Relaxed crystal structures

Ti2NiBe3 (R-3m), relaxed in r2SCAN:
{"group": "R-3m", "cell": {"a": 4.584, "c": 11.206}, "sites": [["Ti", "6c", 0, 0, 0.3752], ["Ni", "3a", 0, 0, 0], ["Be", "9d", 0.5, 0, 0.5]]}

GdZnSn (P63/mmc), relaxed in r2SCAN:
{"group": "P6_3/mmc", "cell": {"a": 4.48, "c": 16.334}, "sites": [["Gd", "2a", 0, 0, 0], ["Gd", "2b", 0, 0, 0.25], ["Zn", "4f", "1/3", "2/3", 0.1608], ["Sn", "4f", "1/3", "2/3", 0.615]]}

RhPt3 (I4/mmm), relaxed in r2SCAN:
{"group": "I4/mmm", "cell": {"a": 3.907, "c": 7.857}, "sites": [["Rh", "2a", 0, 0, 0], ["Pt", "2b", 0, 0, 0.5], ["Pt", "4d", 0, 0.5, 0.25]]}

RhPt3 (I4/mmm), relaxed in OFR2:
{"group": "I4/mmm", "cell": {"a": 3.889, "c": 7.782}, "sites": [["Rh", "2a", 0, 0, 0], ["Pt", "2b", 0, 0, 0.5], ["Pt", "4d", 0, 0.5, 0.25]]}

Cu2MnSe4 (Imma), relaxed in r2SCAN:
{"group": "Imma", "cell": {"a": 7.084, "b": 7.165, "c": 10.889}, "sites": [["Cu", "4a", 0, 0, 0], ["Cu", "4e", 0, 0.25, 0.6076], ["Mn", "4c", 0.25, 0.25, 0.25], ["Se", "8h", 0, 0.0095, 0.2543], ["Se", "8i", 0.2283, 0.25, 0.0179]]}

Cu2MnSe4 (P-3m1), relaxed in r2SCAN:
{"group": "P-3m1", "cell": {"a": 3.862, "c": 11.309}, "sites": [["Mn", "1a", 0, 0, 0], ["Se", "2d", "1/3", "2/3", 0.1186], ["Cu", "2d", "1/3", "2/3", 0.3258], ["Se", "2c", 0, 0, 0.3938]]}

ZrMoMn (Imma), relaxed in r2SCAN:
{"group": "Imma", "cell": {"a": 5.123, "b": 5.32, "c": 7.466}, "sites": [["Zr", "4e", 0, 0.25, 0.6258], ["Mo", "4c", 0.25, 0.25, 0.25], ["Mn", "4a", 0, 0, 0]]}
